Relaxed surfaces of BiCoO3 (Pnma)

Miller indices refer to the conventional cell with roughly a = 5.5 Å, b = 7.6 Å, c = 5.3 Å. A slab's termination, or an adsorbate's site, needn't be the most stable one. Unless it was free, the lattice is the bulk crystal's, which may come from another functional.

A (010) slab (8 Bi, 8 Co and 24 O atoms), relaxed in r2SCAN with the first 14 atoms held:
40
Lattice="5.3118 0 0 0 5.4292 0 0 0 27.9794" pbc="T T F"
O 3.747 1.129 12.602
O 4.221 3.843 12.602
Co 0 0 12.898
Co 2.656 2.715 12.898
O 1.091 1.586 13.193
O 1.565 4.301 13.193
Bi 2.615 0.275 14.787
O 3.076 2.599 14.787
Bi 0.041 2.989 14.787
O 4.892 5.314 14.787
O 1.091 1.586 16.381
O 1.565 4.301 16.381
Co 0 0 16.676
Co 2.656 2.715 16.676
O 3.104 2.581 7.235
O 4.864 5.296 7.235
Bi 2.676 0.358 7.316
Bi 5.292 3.073 7.316
O 1.075 1.593 8.686
O 1.581 4.307 8.686
Co 2.68 2.71 9.071
Co 5.288 5.425 9.071
O 3.604 0.982 9.224
O 4.364 3.696 9.224
O 0.423 0.104 10.984
O 2.233 2.819 10.984
Bi 0.006 2.419 11.131
Bi 2.65 5.134 11.131
O 3.705 1.083 16.89
O 4.262 3.798 16.89
O 0.418 0.179 18.518
O 2.238 2.894 18.518
Bi 5.233 2.502 18.734
Bi 2.735 5.217 18.734
O 3.806 1.247 20.086
O 4.162 3.961 20.086
Co 2.543 2.696 20.316
Co 0.113 5.411 20.316
O 1.058 1.651 20.572
O 1.597 4.366 20.572

A (021) slab (16 Bi, 16 Co and 48 O atoms), relaxed in r2SCAN:
80
Lattice="5.4292 0 0 0 13.037 0 0 0 27.8281" pbc="T T F"
O 1.271 5.467 8.03
O 4.171 12.192 8.24
O 1.235 12.291 8.161
Bi 0.523 7.785 8.435
Bi 5.399 0.983 8.526
O 2.703 7.542 8.692
Co 0.047 11.003 8.782
Co 0.116 4.414 8.87
O 1.564 9.82 8.911
O 3.944 3.488 9.162
O 1.285 3.139 9.257
O 4.379 9.512 9.411
Bi 2.725 5.611 9.756
O 5.049 5.877 9.797
Bi 2.636 11.946 9.802
Co 2.759 2.39 10.035
Co 2.716 8.775 10.054
O 1.334 0.881 10.379
O 4.115 0.977 10.373
O 0.179 11.548 10.498
O 0.993 7.897 10.633
O 3.748 7.603 11.229
Co 5.302 6.56 11.534
O 2.822 10.058 11.535
Co 0.022 0.042 11.553
Bi 5.053 9.67 11.581
Bi 0.184 3.371 11.69
O 2.507 3.01 11.759
O 1.474 5.462 11.852
O 4.301 5.15 12.363
O 1.408 12.332 12.697
O 5.265 1.487 12.831
O 4.143 12.124 12.758
Co 2.665 4.435 13.029
Bi 2.883 1.08 13.239
Bi 2.346 7.732 13.191
Co 2.636 10.926 13.211
O 0.043 7.329 13.374
O 1.078 9.843 13.65
O 1.012 3.676 13.786
O 3.726 9.49 14.042
O 3.793 3.323 14.178
O 2.758 5.837 14.454
Co 5.35 2.24 14.617
Bi 5.06 5.434 14.637
Bi 0.168 12.086 14.589
Co 5.38 8.732 14.799
O 2.55 11.68 14.997
O 4.122 0.834 15.131
O 1.428 1.043 15.07
O 1.587 8.016 15.465
O 4.188 7.705 15.976
Bi 2.899 9.795 16.138
O 5.222 10.156 16.069
Bi 2.338 3.496 16.248
Co 2.736 0.087 16.275
O 0.107 3.108 16.293
Co 2.587 6.606 16.294
O 1.033 5.564 16.599
O 3.707 5.269 17.196
O 2.893 1.618 17.33
O 4.049 12.285 17.449
O 1.4 12.189 17.455
Co 0.001 4.391 17.774
Co 0.045 10.776 17.793
Bi 5.351 1.221 18.026
O 2.335 7.289 18.031
Bi 0.011 7.555 18.072
O 1.665 3.654 18.417
O 4 10.027 18.571
O 1.229 9.678 18.666
O 4.278 3.346 18.917
Co 2.762 2.164 19.047
Co 2.831 8.753 18.958
O 5.418 5.624 19.136
Bi 2.684 12.183 19.302
Bi 3.237 5.381 19.393
O 1.457 0.974 19.588
O 3.95 0.875 19.667
O 3.986 7.699 19.798

A (120) slab (16 Bi, 16 Co and 48 O atoms), relaxed in r2SCAN:
80
Lattice="5.3118 0 0 0 13.2291 0 0 0 26.6416" pbc="T T F"
O 2.847 12.032 7.255
O 1.569 5.641 7.525
Bi 2.606 9.908 7.616
Bi 2.701 3.603 7.723
O 0.458 10.072 7.925
O 4.893 3.667 8.122
Co 2.708 0.249 8.207
O 4.246 7.736 8.338
Co 2.74 6.776 8.379
O 4.267 1.036 8.613
O 1.7 1.822 8.56
O 1.674 8.102 8.949
Bi 5.203 11.903 9.226
Bi 0.174 5.531 9.257
Co 0.032 8.867 9.339
Co 5.284 2.383 9.44
O 3.126 5.316 9.362
O 3.617 10.136 9.601
O 2.05 12.508 9.614
O 1.122 3.79 10.23
O 3.825 3.057 10.502
O 0.947 10.283 10.469
Co 2.569 11.219 10.914
Bi 2.664 1.114 11.011
Co 2.709 4.534 11.024
O 4.922 7.875 10.986
O 0.419 1.341 11.064
Bi 2.745 8.048 11.246
O 4.221 12.266 11.283
O 1.655 6.016 11.732
O 4.234 5.296 11.937
O 1.586 12.301 12.142
Bi 5.286 3.277 12.38
O 3.027 9.988 12.417
Co 0.024 0.13 12.489
Co 0.028 6.744 12.498
O 2.279 3.56 12.655
Bi 0.042 10.258 12.7
O 3.789 1.254 12.995
O 3.739 7.535 13.336
O 1.083 8.202 13.306
O 1.133 1.254 13.646
Bi 2.697 5.479 13.942
O 4.935 12.177 13.986
Co 2.684 8.993 14.144
Co 2.68 2.378 14.152
O 0.371 5.749 14.225
Bi 2.63 12.46 14.261
O 4.242 3.435 14.5
O 1.578 10.441 14.704
O 4.311 9.721 14.91
O 1.565 3.471 15.358
Bi 0.089 7.689 15.395
O 3.075 1.167 15.577
Bi 0.008 1.394 15.63
Co 0.053 11.203 15.618
Co 5.225 4.518 15.727
O 2.266 7.862 15.656
O 1.17 12.68 16.14
O 3.603 5.454 16.172
O 3.778 11.947 16.411
O 4.706 3.229 17.028
O 0.961 5.601 17.041
Co 2.629 0.125 17.201
Co 2.688 6.87 17.302
O 0.47 10.421 17.28
Bi 2.548 3.834 17.416
Bi 2.83 10.206 17.384
O 4.33 7.635 17.693
O 1.611 1.472 18.028
O 4.356 0.686 18.081
O 1.59 8.001 18.304
Co 0.084 8.961 18.263
Co 0.052 2.259 18.435
O 2.237 12.07 18.52
O 3.114 5.665 18.716
Bi 0.045 12.134 18.918
Bi 5.262 5.829 19.025
O 4.225 10.096 19.117
O 0.191 3.705 19.386

A (100) slab (8 Bi, 8 Co and 24 O atoms), relaxed in r2SCAN:
40
Lattice="5.3118 0 0 0 7.5567 0 0 0 24.8613" pbc="T T F"
O 1.65 3.9 7.403
O 1.65 7.435 7.403
Bi 2.672 1.889 7.809
O 4.985 5.668 8.27
O 0.605 1.889 8.51
Co 0.197 3.828 8.452
Bi 2.736 5.668 8.495
Co 0.197 7.507 8.452
O 3.67 0.388 9.399
O 3.67 3.391 9.399
O 0.975 4.021 10.079
O 0.975 7.314 10.079
Bi 5.16 1.889 10.78
O 3.014 5.668 10.823
Co 2.593 0.023 11.014
Co 2.593 3.756 11.014
O 2.169 1.889 11.218
Bi 5.248 5.668 11.405
O 4.179 0.279 12.189
O 4.179 3.499 12.189
O 1.523 4.058 12.672
O 1.523 7.277 12.672
Bi 2.592 1.889 13.456
O 4.825 5.668 13.644
Co 5.249 3.801 13.847
Co 5.249 7.534 13.847
O 0.359 1.889 14.038
Bi 2.504 5.668 14.081
O 3.631 0.242 14.782
O 3.631 3.536 14.782
O 1.014 4.166 15.463
O 1.014 7.169 15.463
Co 2.853 0.05 16.409
Bi 0.08 1.889 16.366
Co 2.853 3.729 16.409
O 3.261 5.668 16.351
O 2.329 1.889 16.591
Bi 0.016 5.668 17.052
O 4.306 0.122 17.458
O 4.306 3.657 17.458
